Relaxed surfaces of HgZn2Te3 (Cc)

Miller indices refer to the conventional cell with roughly a = 7.7 Å, b = 13.4 Å, c = 7.7 Å, beta = 109.3°. A slab's termination, or an adsorbate's site, needn't be the most stable one. Unless it was free, the lattice is the bulk crystal's, which may come from another functional.

A (010) slab (4 Hg, 12 Te and 8 Zn atoms), relaxed in RPBE:
24
Lattice="7.8561 0 0 2.5953 7.413 0 0 0 25.6602" pbc="T T F"
Te 1.183 0.987 6.979
Te 6.544 4.467 7.042
Hg 6.23 7.198 7.716
Zn 8.893 3.503 7.767
Zn 0.091 0.07 9.258
Zn 5.342 3.751 9.336
Te 2.765 4.737 9.334
Te 5.399 1.017 9.596
Te 1.432 0.867 11.527
Hg 1.365 3.759 11.733
Te 6.483 4.725 11.657
Zn 4.012 0.045 11.756
Hg 0.067 0.052 13.927
Zn 5.31 3.751 13.904
Te 5.185 1.018 14.003
Te 2.73 4.573 14.134
Te 6.697 4.723 16.064
Zn 4.044 0.045 16.325
Te 1.467 1.031 16.326
Zn 1.389 3.776 16.402
Hg 4.932 3.491 17.944
Zn 10.191 7.21 17.893
Te 5.247 0.76 18.619
Te 2.48 4.693 18.681

A (010) slab with H added as an adsorbate (1 H, 4 Hg, 12 Te and 8 Zn atoms, net moment 1 μB), relaxed in RPBE with the first 16 atoms held:
25
Lattice="2.5953 7.413 0 -7.8561 0 0 0 0 25.6602" pbc="T T F"
Te -6.673 0.987 5.729
Te -1.312 4.467 5.792
Zn 1.037 3.503 6.517
Hg -1.626 7.198 6.466
Zn -7.765 0.07 8.008
Zn -2.515 3.751 8.086
Te -5.091 4.737 8.084
Te -2.457 1.017 8.346
Te -6.424 0.867 10.277
Te -1.374 4.725 10.407
Zn -3.844 0.045 10.506
Hg -6.492 3.759 10.483
Hg -7.789 0.052 12.677
Zn -2.546 3.751 12.654
Te -2.671 1.018 12.753
Te -5.126 4.573 12.884
Te -1.218 4.66 14.877
Zn -1.271 7.338 14.939
Te -6.409 1.017 15.088
Zn -6.496 3.808 15.118
H -2.275 2.344 16.365
Zn 2.288 7.164 16.601
Te -2.62 0.908 17.18
Te -5.667 4.729 17.508
Hg -2.67 4.837 17.773

A (010) slab with H added as an adsorbate (1 H, 4 Hg, 12 Te and 8 Zn atoms), relaxed in RPBE with the first 16 atoms held:
25
Lattice="2.5953 7.413 0 -7.8561 0 0 0 0 25.6602" pbc="T T F"
Te -6.673 0.987 5.729
Te -1.312 4.467 5.792
Zn 1.037 3.503 6.517
Hg -1.626 7.198 6.466
Zn -7.765 0.07 8.008
Zn -2.515 3.751 8.086
Te -5.091 4.737 8.084
Te -2.457 1.017 8.346
Te -6.424 0.867 10.277
Te -1.374 4.725 10.407
Zn -3.844 0.045 10.506
Hg -6.492 3.759 10.483
Hg -7.789 0.052 12.677
Zn -2.546 3.751 12.654
Te -2.671 1.018 12.753
Te -5.126 4.573 12.884
Te -6.201 1.172 14.832
Te -1.187 4.707 14.855
Zn -3.747 0.043 15.092
Zn -6.451 3.842 15.175
H -7.177 0.451 16.495
Hg -2.932 3.489 16.754
Zn 2.051 7.006 17.24
Te -2.898 0.729 17.529
Te -5.504 4.418 17.603

A (010) slab with H added as an adsorbate (1 H, 4 Hg, 12 Te and 8 Zn atoms, net moment 1 μB), relaxed in RPBE with the first 16 atoms held:
25
Lattice="2.5953 7.413 0 -7.8561 0 0 0 0 25.6602" pbc="T T F"
Te -6.673 0.987 5.729
Te -1.312 4.467 5.792
Zn 1.037 3.503 6.517
Hg -1.626 7.198 6.466
Zn -7.765 0.07 8.008
Zn -2.515 3.751 8.086
Te -5.091 4.737 8.084
Te -2.457 1.017 8.346
Te -6.424 0.867 10.277
Te -1.374 4.725 10.407
Zn -3.844 0.045 10.506
Hg -6.492 3.759 10.483
Hg -7.789 0.052 12.677
Zn -2.546 3.751 12.654
Te -2.671 1.018 12.753
Te -5.126 4.573 12.884
Te -6.265 1.122 14.891
Te -1.202 4.695 14.855
Zn -3.781 0.034 15.08
Zn -6.464 3.818 15.159
H -7.044 0.499 16.828
Hg -2.939 3.477 16.777
Zn 2.111 7.034 17.303
Te -2.87 0.705 17.499
Te -5.514 4.429 17.574
